LaYNi8Ge2 (Immm)

This crystal was modelled from LaNi4Ge (Cmmm; itself a constructed crystal) by replacing 50% of the La by Y in an ordered pattern.

We optimised the atoms and lattice with plane-wave r2SCAN in our DFT code, keeping the symmetry. For comparison we relaxed it with the hybrid HSE06 (our DFT code) and PBEsol (our DFT code).

Computing times, on virtual CPUs of a shared AMD EPYC server
Method | k-points | One run
r2SCAN (our DFT code) | 8×8×8 | 2.6 min on 1 CPU
PBEsol (our DFT code) | 8×8×8 | 91 s on 1 CPU
r2SCAN-L (VASP) | 8×8×8 | not given
r2SCAN+rVV10 (our DFT code) | 8×8×8 | 58 s on 2 CPUs
HSE06 (our DFT code) | 8×8×8 | 68 s on 16 CPUs
HSE12 (our DFT code) | 8×8×8 | 95 s on 16 CPUs
One run is the wall time to compute the 12-atom cell from scratch, at fixed geometry with those k-points, plus any analysis of its bands, orbitals and charges, which differs between methods.

The properties listed below are for a state with no moment on Ni. HSE06 tends to make a metal's bands too wide and its moments too large, so a GGA is often nearer to measurement. The density of states is a broadened average over interpolated bands, and can be 20% or more from the value at the Fermi level itself.

Formation energy (eV/atom): r2SCAN gives −0.452, HSE06 gives −0.466, PBEsol gives −0.506
Volume per atom (Å³): r2SCAN gives 14.12, HSE06 gives 14.14, PBEsol gives 13.88
Bulk modulus (GPa): PBEsol gives 157
Density of states within 0.4 eV of E_F (states/eV per atom): r2SCAN gives 0.63, HSE06 gives 0.43, PBEsol gives 0.66
Shear modulus (GPa): PBEsol gives 66
Debye temperature from elasticity (K): PBEsol gives 388

It has no band gap in r2SCAN, and the states at the Fermi level are mainly Ni d. It has none in HSE06 or HSE12 either.

At 0 K, r2SCAN finds no imaginary vibration at the zone centre.

data_LaYNi8Ge2
_symmetry_space_group_name_H-M 'Immm'
_symmetry_Int_Tables_number 71
_cell_length_a 5.079
_cell_length_b 7.987
_cell_length_c 8.352
_cell_angle_alpha 90
_cell_angle_beta 90
_cell_angle_gamma 90
loop_
_atom_site_label
_atom_site_fract_x
_atom_site_fract_y
_atom_site_fract_z
Ni1 0.25 0.25 0.25
Ni2 0.5 0 0.1646
Ni3 0 0 0.3325
Ge1 0.5 0.2466 0
Y1 0 0 0
La1 0 0.5 0